Relaxed structures from a DFT study of these cases:
- RuO4 adsorbed on a full inhibitor layer of benzotriazole (bound by benzotriazole → C6H4N3* + ½ H2; 5.0 per nm²) on bare TiN(100)
- the reaction [C6H3N3]H* + RuO4 → [C6H3N3]ORuO2(OH)* at a full inhibitor layer of benzotriazole (bound by benzotriazole → C6H4N3* + ½ H2; 5.0 per nm²) on bare TiN(100)
- the reaction RuO4 → RuO3* + O* at a full inhibitor layer of benzotriazole (bound by benzotriazole → C6H4N3* + ½ H2; 5.0 per nm²) on bare TiN(100)
- the reaction RuO4 → RuO4* (between the inhibitors) at a full inhibitor layer of benzotriazole (bound by benzotriazole → C6H4N3* + ½ H2; 5.0 per nm²) on bare TiN(100)
- RuO4 adsorbed on a full inhibitor layer of benzotriazole (bound by benzotriazole → C6H4N3* + ½ H2; 5.0 per nm²), less one molecule per cell, on bare TiN(100)
- the reaction RuO4 → RuO3* + O* at a full inhibitor layer of benzotriazole (bound by benzotriazole → C6H4N3* + ½ H2; 5.0 per nm²), less one molecule per cell, on bare TiN(100)
- the reaction RuO4 → RuO4* (between the inhibitors) at a full inhibitor layer of benzotriazole (bound by benzotriazole → C6H4N3* + ½ H2; 5.0 per nm²), less one molecule per cell, on bare TiN(100)
- the reaction [C6H3N3]H* + RuO4 → [C6H3N3]ORuO2(OH)* at a full inhibitor layer of benzotriazole (bound by benzotriazole → C6H4N3* + ½ H2; 5.0 per nm²), less one molecule per cell, on bare TiN(100)

They can include metastable forms and reference structures, such as a clean host or a free molecule. Learned potentials proposed many of the starting structures, and made any amorphous part.

A slab (C54H36N107O4RuTi80), relaxed in r2SCAN+rVV10 with the first 80 atoms held:
282
Lattice="13.3585 0 0 0 13.3585 0 0 0 30" pbc="T T F"
N 0 0 6
N 6.679 0 6
Ti 4.676 0.668 6
Ti 11.355 0.668 6
N 2.672 1.336 6
N 9.351 1.336 6
Ti 0.668 2.004 6
Ti 7.347 2.004 6
N 5.343 2.672 6
N 12.023 2.672 6
Ti 3.34 3.34 6
Ti 10.019 3.34 6
N 1.336 4.008 6
N 8.015 4.008 6
Ti 6.011 4.676 6
Ti 12.691 4.676 6
N 4.008 5.343 6
N 10.687 5.343 6
Ti 2.004 6.011 6
Ti 8.683 6.011 6
N 0 6.679 6
N 6.679 6.679 6
Ti 4.676 7.347 6
Ti 11.355 7.347 6
N 2.672 8.015 6
N 9.351 8.015 6
Ti 0.668 8.683 6
Ti 7.347 8.683 6
N 5.343 9.351 6
N 12.023 9.351 6
Ti 3.34 10.019 6
Ti 10.019 10.019 6
N 1.336 10.687 6
N 8.015 10.687 6
Ti 6.011 11.355 6
Ti 12.691 11.355 6
N 4.008 12.023 6
N 10.687 12.023 6
Ti 2.004 12.691 6
Ti 8.683 12.691 6
Ti 0 0 8.112
Ti 6.679 0 8.112
N 4.676 0.668 8.112
N 11.355 0.668 8.112
Ti 2.672 1.336 8.112
Ti 9.351 1.336 8.112
N 0.668 2.004 8.112
N 7.347 2.004 8.112
Ti 5.343 2.672 8.112
Ti 12.023 2.672 8.112
N 3.34 3.34 8.112
N 10.019 3.34 8.112
Ti 1.336 4.008 8.112
Ti 8.015 4.008 8.112
N 6.011 4.676 8.112
N 12.691 4.676 8.112
Ti 4.008 5.343 8.112
Ti 10.687 5.343 8.112
N 2.004 6.011 8.112
N 8.683 6.011 8.112
Ti 0 6.679 8.112
Ti 6.679 6.679 8.112
N 4.676 7.347 8.112
N 11.355 7.347 8.112
Ti 2.672 8.015 8.112
Ti 9.351 8.015 8.112
N 0.668 8.683 8.112
N 7.347 8.683 8.112
Ti 5.343 9.351 8.112
Ti 12.023 9.351 8.112
N 3.34 10.019 8.112
N 10.019 10.019 8.112
Ti 1.336 10.687 8.112
Ti 8.015 10.687 8.112
N 6.011 11.355 8.112
N 12.691 11.355 8.112
Ti 4.008 12.023 8.112
Ti 10.687 12.023 8.112
N 2.004 12.691 8.112
N 8.683 12.691 8.112
N 6.688 0.009 10.247
Ti 4.697 0.666 10.222
Ti 11.337 0.664 10.236
N 2.68 1.331 10.243
Ti 0.668 2.011 10.203
Ti 7.357 2.023 10.23
N 5.343 2.679 10.247
N 12.017 2.661 10.245
Ti 10.013 3.339 10.244
Ti 3.347 3.363 10.24
Ti 6.01 4.695 10.242
Ti 12.698 4.661 10.228
Ti 8.662 6.005 10.243
Ti 11.356 7.336 10.228
Ti 4.668 7.359 10.241
N 9.343 8.007 10.238
Ti 0.652 8.68 10.246
Ti 7.337 8.68 10.237
Ti 3.339 10.026 10.23
Ti 10.025 10.015 10.222
N 8.018 10.684 10.243
Ti 12.678 11.328 10.246
Ti 6.016 11.362 10.221
N 4.014 12.029 10.25
Ti 2.012 12.658 10.239
Ti 8.692 12.697 10.224
N 13.356 13.345 10.246
N 9.354 1.343 10.263
N 1.345 4.003 10.268
N 8.013 4.018 10.276
N 10.678 5.335 10.254
N 4.002 5.355 10.266
Ti 1.996 6.003 10.251
N 0.002 6.668 10.264
N 6.67 6.693 10.28
N 2.659 8.015 10.259
N 12.019 9.34 10.27
N 5.344 9.361 10.263
N 1.327 10.678 10.261
N 10.691 12.02 10.261
Ti 2.683 1.324 12.235
N 0.707 1.932 12.205
N 7.35 2.019 12.204
N 12.713 4.629 12.212
N 6.001 4.707 12.224
N 11.362 7.319 12.211
N 3.342 10.042 12.205
N 10.03 10.001 12.201
N 8.7 12.694 12.203
Ti 0.001 13.333 12.239
Ti 12.035 2.652 12.337
N 4.635 7.419 12.273
Ti 9.328 7.992 12.33
N 0.606 8.649 12.293
N 6.075 11.391 12.253
Ti 6.715 0.002 12.368
N 4.692 0.673 12.381
N 11.355 0.659 12.387
Ti 9.352 1.371 12.423
Ti 5.333 2.657 12.357
N 3.342 3.332 12.399
N 10.016 3.339 12.408
Ti 1.353 3.983 12.403
Ti 7.973 4.043 12.444
Ti 10.679 5.327 12.357
Ti 4.01 5.353 12.394
N 1.993 6.004 12.425
N 8.664 6.011 12.409
Ti 13.349 6.646 12.406
Ti 6.648 6.737 12.449
Ti 2.649 8.015 12.365
N 7.334 8.701 12.409
Ti 11.986 9.324 12.425
Ti 5.327 9.403 12.395
Ti 1.327 10.689 12.389
Ti 8.03 10.675 12.355
N 12.678 11.339 12.418
Ti 10.677 12.035 12.409
Ti 4.01 12.061 12.384
N 2.005 12.69 12.408
N 7.486 0.339 14.341
N 12.886 2.719 14.29
N 5.997 2.997 14.319
N 11.469 5.553 14.318
N 10.008 8.204 14.28
N 2.322 8.796 14.343
N 8.776 10.969 14.326
N 8.62 1.097 14.414
N 4.705 5.799 14.373
N 1.731 10.021 14.38
N 4.984 10.261 14.39
N 4.413 11.508 14.373
N 9.94 11.672 14.419
N 0.721 3.334 14.456
N 7.132 3.729 14.465
N 12.678 6.157 14.455
N 5.829 6.555 14.502
N 11.181 8.833 14.528
N 12.563 1.908 15.259
N 9.479 7.603 15.3
N 5.42 2.67 15.439
N 11.079 4.903 15.374
N 4.095 5.57 15.496
N 2.722 8.382 15.505
N 8.36 10.49 15.459
N 7.069 13.277 15.494
N 5.389 9.908 15.565
C 4.484 11.963 15.647
H 3.644 0.618 15.687
C 8.898 1.198 15.742
C 1.174 2.901 15.671
C 13.069 5.876 15.728
C 1.774 10.408 15.676
C 10.263 11.65 15.737
C 7.26 3.911 15.808
C 5.906 6.848 15.835
H 0.932 12.411 15.796
C 11.393 8.624 15.861
H 10.539 2.585 15.965
H 12.041 12.863 15.988
H 3.056 3.901 16.062
H 8.981 5.182 16.127
H 1.676 6.752 16.054
H 7.546 8.227 16.13
C 0.189 2.024 16.184
C 4.086 13.16 16.246
C 12.047 5.087 16.303
C 10.307 7.851 16.341
C 1.336 11.56 16.332
C 7.926 0.425 16.417
C 2.299 3.226 16.436
C 6.187 3.211 16.417
C 2.372 9.344 16.394
H 13.208 9.647 16.421
C 5.102 10.938 16.401
C 9.259 10.893 16.388
C 9.854 1.918 16.461
C 0.848 6.2 16.475
C 4.817 6.196 16.455
C 11.307 12.226 16.465
C 8.175 4.627 16.585
C 6.764 7.652 16.595
C 12.39 9.033 16.746
C 0.252 1.51 17.485
C 12.121 4.59 17.603
C 4.315 13.275 17.598
C 2.345 2.715 17.715
C 10.176 7.495 17.687
C 1.463 11.573 17.705
C 7.941 0.272 17.807
C 9.858 1.752 17.828
C 6.048 3.15 17.808
C 0.89 5.767 17.776
C 4.598 6.255 17.837
C 2.483 9.366 17.786
C 9.286 10.663 17.766
C 5.325 11.071 17.774
C 11.318 11.987 17.822
H 12.798 0.918 17.883
H 11.344 3.953 18
C 8.015 4.563 17.951
H 9.307 6.949 18.027
C 6.533 7.707 17.951
H 4.004 0.821 18.102
C 12.268 8.66 18.067
C 1.338 1.88 18.244
H 8.507 10.085 18.245
H 1.161 12.458 18.248
H 5.257 2.572 18.26
C 13.23 4.956 18.344
H 3.79 5.697 18.292
H 2.945 8.543 18.317
H 5.774 10.267 18.342
H 7.205 13.013 18.298
H 10.594 2.261 18.438
H 3.168 3.004 18.358
H 1.737 6.003 18.407
C 2.01 10.489 18.425
C 4.914 12.248 18.358
H 12.109 12.403 18.432
C 8.929 0.931 18.495
C 11.171 7.914 18.542
C 10.331 11.212 18.467
C 6.976 3.827 18.559
H 8.723 5.066 18.599
C 5.474 7.012 18.575
H 7.19 8.308 18.57
H 13.03 8.977 18.768
H 1.411 1.55 19.274
H 5.049 12.397 19.423
H 11.274 5.656 19.466
H 2.083 10.566 19.503
H 10.401 11.064 19.538
H 8.998 0.837 19.573
H 6.919 3.8 19.641
O 0.128 4.481 19.585
H 11.095 7.713 19.605
H 5.361 7.076 19.652
O 10.904 5.158 20.216
O 11.801 2.394 20.617
Ru 12.213 4.006 20.924
O 12.708 4.631 22.405

A slab (C48H32N104O4RuTi80), relaxed in r2SCAN+rVV10 with the first 80 atoms held:
269
Lattice="13.3585 0 0 0 13.3585 0 0 0 30" pbc="T T F"
N 0 0 6
N 6.679 0 6
Ti 4.676 0.668 6
Ti 11.355 0.668 6
N 2.672 1.336 6
N 9.351 1.336 6
Ti 0.668 2.004 6
Ti 7.347 2.004 6
N 5.343 2.672 6
N 12.023 2.672 6
Ti 3.34 3.34 6
Ti 10.019 3.34 6
N 1.336 4.008 6
N 8.015 4.008 6
Ti 6.011 4.676 6
Ti 12.691 4.676 6
N 4.008 5.343 6
N 10.687 5.343 6
Ti 2.004 6.011 6
Ti 8.683 6.011 6
N 0 6.679 6
N 6.679 6.679 6
Ti 4.676 7.347 6
Ti 11.355 7.347 6
N 2.672 8.015 6
N 9.351 8.015 6
Ti 0.668 8.683 6
Ti 7.347 8.683 6
N 5.343 9.351 6
N 12.023 9.351 6
Ti 3.34 10.019 6
Ti 10.019 10.019 6
N 1.336 10.687 6
N 8.015 10.687 6
Ti 6.011 11.355 6
Ti 12.691 11.355 6
N 4.008 12.023 6
N 10.687 12.023 6
Ti 2.004 12.691 6
Ti 8.683 12.691 6
Ti 0 0 8.112
Ti 6.679 0 8.112
N 4.676 0.668 8.112
N 11.355 0.668 8.112
Ti 2.672 1.336 8.112
Ti 9.351 1.336 8.112
N 0.668 2.004 8.112
N 7.347 2.004 8.112
Ti 5.343 2.672 8.112
Ti 12.023 2.672 8.112
N 3.34 3.34 8.112
N 10.019 3.34 8.112
Ti 1.336 4.008 8.112
Ti 8.015 4.008 8.112
N 6.011 4.676 8.112
N 12.691 4.676 8.112
Ti 4.008 5.343 8.112
Ti 10.687 5.343 8.112
N 2.004 6.011 8.112
N 8.683 6.011 8.112
Ti 0 6.679 8.112
Ti 6.679 6.679 8.112
N 4.676 7.347 8.112
N 11.355 7.347 8.112
Ti 2.672 8.015 8.112
Ti 9.351 8.015 8.112
N 0.668 8.683 8.112
N 7.347 8.683 8.112
Ti 5.343 9.351 8.112
Ti 12.023 9.351 8.112
N 3.34 10.019 8.112
N 10.019 10.019 8.112
Ti 1.336 10.687 8.112
Ti 8.015 10.687 8.112
N 6.011 11.355 8.112
N 12.691 11.355 8.112
Ti 4.008 12.023 8.112
Ti 10.687 12.023 8.112
N 2.004 12.691 8.112
N 8.683 12.691 8.112
N 6.684 0.005 10.241
Ti 4.692 0.66 10.222
Ti 11.329 0.67 10.24
N 2.678 1.338 10.244
Ti 0.662 2.021 10.21
Ti 7.358 2.021 10.231
Ti 3.347 3.357 10.242
Ti 6.013 4.69 10.242
Ti 12.692 4.669 10.234
Ti 1.995 5.981 10.242
Ti 11.349 7.335 10.228
Ti 4.692 7.35 10.232
N 2.666 8.01 10.243
Ti 0.643 8.668 10.218
N 12.02 9.344 10.224
Ti 3.363 10.033 10.212
Ti 10.022 10.01 10.222
N 1.331 10.682 10.236
N 8.015 10.683 10.25
Ti 12.661 11.348 10.217
Ti 6.01 11.355 10.224
Ti 2.022 12.683 10.227
Ti 8.691 12.695 10.226
N 13.354 13.354 10.241
N 9.35 1.342 10.272
N 5.342 2.675 10.25
N 12.014 2.664 10.251
Ti 10.012 3.339 10.252
N 1.341 4 10.27
N 8.017 4.018 10.278
N 10.678 5.336 10.265
N 4.005 5.351 10.268
Ti 8.674 6.012 10.264
N 0.002 6.669 10.257
N 6.684 6.69 10.272
N 9.345 8.009 10.285
Ti 7.344 8.682 10.257
N 5.349 9.357 10.265
N 4.013 12.027 10.25
N 10.684 12.023 10.259
Ti 2.681 1.327 12.239
N 0.701 1.937 12.222
N 7.345 2.018 12.21
N 12.71 4.639 12.214
N 5.997 4.701 12.221
N 11.361 7.335 12.215
Ti 2.645 8.007 12.225
N 10.027 10.006 12.205
Ti 1.336 10.686 12.223
N 8.693 12.695 12.204
Ti 13.356 13.338 12.231
N 4.636 7.418 12.256
Ti 12.053 9.365 12.331
N 3.287 10.005 12.253
N 6.05 11.373 12.28
N 4.681 0.666 12.382
N 11.351 0.656 12.395
Ti 9.337 1.341 12.446
Ti 5.335 2.657 12.364
Ti 12.025 2.657 12.351
N 3.34 3.334 12.402
N 10.014 3.334 12.423
Ti 1.344 3.993 12.413
Ti 7.985 4.017 12.444
Ti 4.011 5.349 12.395
Ti 10.68 5.331 12.382
N 2 6.007 12.411
N 8.683 6.018 12.442
Ti 6.685 6.719 12.412
Ti 13.353 6.665 12.395
Ti 9.402 8.028 12.418
N 0.668 8.68 12.372
N 7.345 8.699 12.426
Ti 5.303 9.389 12.401
Ti 8.009 10.674 12.365
N 12.689 11.355 12.372
Ti 3.999 12.048 12.386
Ti 10.67 12.017 12.411
N 1.997 12.686 12.385
Ti 6.685 13.353 12.352
N 7.366 0.318 14.311
N 12.848 2.8 14.306
N 5.995 3.012 14.338
N 11.489 5.606 14.344
N 11.585 9.09 14.309
N 8.72 11.013 14.326
N 8.545 0.99 14.446
N 4.716 5.872 14.393
N 12.689 6.244 14.404
N 5.929 6.483 14.396
N 4.798 10.157 14.424
N 4.276 11.42 14.369
N 9.943 11.608 14.411
N 0.683 3.426 14.453
N 7.161 3.703 14.451
N 10.402 8.457 14.522
H 0.775 10.162 15.145
N 12.509 2.055 15.317
N 6.779 0.039 15.433
N 5.368 2.835 15.466
N 11.137 5.057 15.466
N 4.106 5.946 15.546
C 12.211 9.194 15.501
N 8.2 10.703 15.475
H 3.443 0.538 15.616
C 6.1 6.972 15.648
N 4.941 9.727 15.639
C 1.118 3.07 15.698
C 13.117 6.091 15.683
H 8.042 7.948 15.686
C 10.217 11.667 15.739
C 4.119 11.821 15.653
C 8.693 1.164 15.789
C 7.262 4.011 15.772
N 10.237 8.158 15.78
H 1.7 7.061 15.853
C 0.099 9.712 15.867
H 9.054 5.206 16.02
H 12.171 12.6 15.971
H 10.494 2.325 16.104
H 2.986 4.117 16.072
C 0.129 2.214 16.244
C 7.148 7.68 16.229
C 3.716 13.035 16.216
C 7.576 0.545 16.405
C 6.133 3.44 16.41
C 12.119 5.346 16.356
C 0.91 6.514 16.351
C 4.945 6.617 16.38
C 11.342 8.608 16.445
C 9.104 11.094 16.407
C 2.232 3.443 16.456
C 8.196 4.754 16.496
C 4.544 10.738 16.458
C 11.315 12.148 16.459
C 9.655 1.82 16.559
C 0.44 9.625 17.2
H 1.404 9.996 17.529
C 0.202 1.725 17.552
C 7.016 7.992 17.56
C 3.771 13.121 17.59
C 12.23 5.015 17.71
C 0.999 6.188 17.687
C 4.82 6.953 17.733
C 7.416 0.521 17.794
C 2.277 2.967 17.75
C 5.948 3.546 17.793
C 11.691 8.552 17.798
C 9.046 11.014 17.803
C 11.252 12.03 17.83
H 12.782 1.087 17.948
C 9.482 1.788 17.926
C 7.981 4.873 17.85
C 4.57 10.835 17.854
H 3.487 0.689 18.069
H 7.829 8.509 18.055
H 6.56 0.03 18.238
H 11.457 4.441 18.206
H 1.866 6.513 18.248
C 12.921 9.062 18.152
C 1.286 2.124 18.298
H 5.117 3.053 18.278
H 3.952 6.662 18.309
C 5.871 7.633 18.305
H 8.162 10.632 18.296
H 3.095 3.277 18.388
C 0.001 5.453 18.362
H 8.677 5.459 18.439
C 4.189 12.041 18.399
H 12.089 12.368 18.426
C 8.387 1.144 18.54
C 6.881 4.27 18.497
H 11.023 8.118 18.532
H 4.889 10.001 18.463
C 10.136 11.478 18.498
O 0.983 12.307 18.538
H 10.211 2.285 18.557
H 13.239 9.021 19.187
H 1.391 1.786 19.323
H 0.14 5.226 19.412
H 5.827 7.889 19.358
H 4.208 12.173 19.475
H 8.312 1.154 19.621
H 6.776 4.382 19.569
H 10.154 11.439 19.58
Ru 1.134 11.843 20.168
O 1.931 10.343 20.259
O 12.929 11.707 20.823
O 2.015 13.041 20.994

A slab (C48H32N104O4RuTi80), relaxed in r2SCAN+rVV10 with the first 80 atoms held:
269
Lattice="13.3585 0 0 0 13.3585 0 0 0 30" pbc="T T F"
N 0 0 6
N 6.679 0 6
Ti 4.676 0.668 6
Ti 11.355 0.668 6
N 2.672 1.336 6
N 9.351 1.336 6
Ti 0.668 2.004 6
Ti 7.347 2.004 6
N 5.343 2.672 6
N 12.023 2.672 6
Ti 3.34 3.34 6
Ti 10.019 3.34 6
N 1.336 4.008 6
N 8.015 4.008 6
Ti 6.011 4.676 6
Ti 12.691 4.676 6
N 4.008 5.343 6
N 10.687 5.343 6
Ti 2.004 6.011 6
Ti 8.683 6.011 6
N 0 6.679 6
N 6.679 6.679 6
Ti 4.676 7.347 6
Ti 11.355 7.347 6
N 2.672 8.015 6
N 9.351 8.015 6
Ti 0.668 8.683 6
Ti 7.347 8.683 6
N 5.343 9.351 6
N 12.023 9.351 6
Ti 3.34 10.019 6
Ti 10.019 10.019 6
N 1.336 10.687 6
N 8.015 10.687 6
Ti 6.011 11.355 6
Ti 12.691 11.355 6
N 4.008 12.023 6
N 10.687 12.023 6
Ti 2.004 12.691 6
Ti 8.683 12.691 6
Ti 0 0 8.112
Ti 6.679 0 8.112
N 4.676 0.668 8.112
N 11.355 0.668 8.112
Ti 2.672 1.336 8.112
Ti 9.351 1.336 8.112
N 0.668 2.004 8.112
N 7.347 2.004 8.112
Ti 5.343 2.672 8.112
Ti 12.023 2.672 8.112
N 3.34 3.34 8.112
N 10.019 3.34 8.112
Ti 1.336 4.008 8.112
Ti 8.015 4.008 8.112
N 6.011 4.676 8.112
N 12.691 4.676 8.112
Ti 4.008 5.343 8.112
Ti 10.687 5.343 8.112
N 2.004 6.011 8.112
N 8.683 6.011 8.112
Ti 0 6.679 8.112
Ti 6.679 6.679 8.112
N 4.676 7.347 8.112
N 11.355 7.347 8.112
Ti 2.672 8.015 8.112
Ti 9.351 8.015 8.112
N 0.668 8.683 8.112
N 7.347 8.683 8.112
Ti 5.343 9.351 8.112
Ti 12.023 9.351 8.112
N 3.34 10.019 8.112
N 10.019 10.019 8.112
Ti 1.336 10.687 8.112
Ti 8.015 10.687 8.112
N 6.011 11.355 8.112
N 12.691 11.355 8.112
Ti 4.008 12.023 8.112
Ti 10.687 12.023 8.112
N 2.004 12.691 8.112
N 8.683 12.691 8.112
N 6.684 0.005 10.234
Ti 4.691 0.661 10.218
Ti 11.328 0.672 10.24
N 2.677 1.338 10.244
Ti 0.66 2.022 10.211
Ti 7.359 2.022 10.231
Ti 3.347 3.357 10.244
Ti 6.012 4.689 10.243
Ti 12.691 4.669 10.236
Ti 1.995 5.979 10.242
Ti 4.693 7.349 10.232
Ti 11.349 7.335 10.229
N 2.666 8.008 10.243
Ti 0.643 8.669 10.217
N 12.02 9.344 10.224
Ti 3.363 10.031 10.21
Ti 10.021 10.01 10.224
N 1.331 10.683 10.235
Ti 12.661 11.349 10.214
Ti 6.011 11.353 10.223
N 4.013 12.027 10.25
Ti 2.022 12.683 10.227
Ti 8.692 12.695 10.226
N 13.354 13.355 10.241
N 9.35 1.342 10.277
N 5.342 2.675 10.252
N 12.013 2.665 10.253
Ti 10.012 3.338 10.254
N 1.341 4 10.271
N 8.018 4.018 10.278
N 10.678 5.336 10.268
N 4.004 5.35 10.27
Ti 8.675 6.012 10.263
N 0.002 6.669 10.256
N 6.685 6.69 10.271
N 9.346 8.01 10.285
Ti 7.346 8.684 10.258
N 5.35 9.356 10.263
N 8.015 10.683 10.255
N 10.684 12.023 10.254
Ti 2.682 1.326 12.24
N 0.698 1.937 12.226
N 7.346 2.016 12.211
N 12.709 4.639 12.214
N 5.997 4.701 12.22
N 11.361 7.335 12.216
Ti 2.647 8.007 12.224
N 3.285 10.003 12.247
N 10.026 10.007 12.206
Ti 1.337 10.685 12.222
N 8.69 12.697 12.203
Ti 0.001 13.339 12.229
N 4.636 7.416 12.256
Ti 12.054 9.366 12.33
N 6.049 11.371 12.28
Ti 6.673 13.349 12.337
N 4.679 0.666 12.376
N 11.35 0.657 12.398
Ti 5.337 2.657 12.366
Ti 12.015 2.654 12.357
N 3.34 3.333 12.407
N 10.011 3.333 12.428
Ti 1.34 3.988 12.416
Ti 7.991 4.018 12.444
Ti 4.013 5.347 12.401
Ti 10.683 5.334 12.388
N 2 6.006 12.413
N 8.684 6.019 12.442
Ti 6.686 6.722 12.409
Ti 13.356 6.668 12.393
Ti 9.403 8.029 12.42
N 0.67 8.68 12.37
N 7.348 8.702 12.432
Ti 5.31 9.39 12.394
Ti 8.018 10.68 12.379
N 12.691 11.356 12.368
Ti 4 12.048 12.383
Ti 10.681 12.023 12.398
N 1.998 12.686 12.387
Ti 9.322 1.331 12.459
N 7.296 0.296 14.293
N 12.819 2.813 14.319
N 6.01 3.013 14.342
N 11.592 9.099 14.31
N 7.174 3.711 14.441
N 11.503 5.615 14.354
N 4.739 5.857 14.404
N 12.703 6.257 14.391
N 5.939 6.497 14.386
N 4.786 10.141 14.409
N 8.761 11.056 14.351
N 4.276 11.406 14.364
N 9.992 11.641 14.383
N 8.48 0.941 14.482
N 0.668 3.415 14.451
N 10.411 8.461 14.525
H 0.764 10.213 15.155
N 6.653 0.008 15.382
N 12.458 2.112 15.356
N 5.4 2.833 15.478
N 11.171 5.077 15.488
C 12.22 9.202 15.502
N 8.282 10.784 15.528
H 3.295 0.452 15.635
N 4.163 5.901 15.576
C 6.125 6.986 15.634
H 8.009 8.069 15.611
N 4.774 9.636 15.604
C 3.958 11.731 15.638
C 1.097 3.081 15.703
C 13.151 6.12 15.665
C 10.318 11.73 15.696
C 8.578 1.079 15.835
C 7.29 4.021 15.759
H 1.73 7.104 15.791
N 10.251 8.155 15.782
H 12.3 12.619 15.816
C 0.097 9.742 15.873
H 3.002 4.076 16.03
H 9.066 5.247 15.978
C 7.15 7.754 16.182
C 3.475 12.911 16.214
H 10.413 2.155 16.252
C 0.086 2.268 16.276
C 0.953 6.555 16.307
C 7.421 0.475 16.393
C 2.23 3.438 16.439
C 6.174 3.443 16.412
C 12.165 5.379 16.36
C 5.004 6.587 16.394
C 11.356 8.607 16.444
C 4.275 10.6 16.426
C 9.225 11.189 16.418
C 11.458 12.199 16.355
C 8.223 4.781 16.466
C 9.532 1.679 16.661
C 0.433 9.667 17.209
C 7.03 8.08 17.511
H 1.38 10.072 17.548
C 0.157 1.816 17.598
C 1.065 6.247 17.645
C 3.322 12.905 17.584
C 2.275 2.996 17.744
C 12.3 5.065 17.716
C 4.902 6.917 17.75
C 11.466 12.093 17.729
C 7.198 0.424 17.773
C 6.007 3.55 17.797
C 8.025 4.903 17.823
C 11.707 8.543 17.796
C 4.103 10.609 17.815
C 9.231 11.138 17.816
H 12.722 1.217 18.026
C 9.295 1.625 18.018
H 7.817 8.661 17.976
H 2.962 0.438 18.077
H 11.54 4.49 18.231
H 1.939 6.584 18.187
C 12.929 9.072 18.154
H 6.307 13.307 18.168
C 1.257 2.207 18.324
H 5.185 3.053 18.294
C 0.08 5.516 18.344
H 4.068 6.578 18.35
C 5.928 7.661 18.289
H 12.347 12.4 18.28
H 3.114 3.29 18.363
H 8.718 5.504 18.4
H 4.341 9.739 18.412
H 8.37 10.774 18.361
C 3.627 11.774 18.374
C 6.942 4.286 18.486
H 11.048 8.089 18.525
C 10.364 11.584 18.453
C 8.152 1.004 18.572
H 10.012 2.081 18.692
H 13.247 9.027 19.188
H 5.897 7.928 19.34
H 1.351 1.894 19.356
H 0.236 5.302 19.394
H 3.484 11.833 19.445
H 10.432 11.544 19.532
H 8.032 0.997 19.649
H 6.848 4.402 19.559
O 0.924 12.773 19.908
O 1.738 10.199 20.517
O 12.448 10.936 20.902
Ru 0.702 11.468 20.982
O 1.069 11.958 22.562
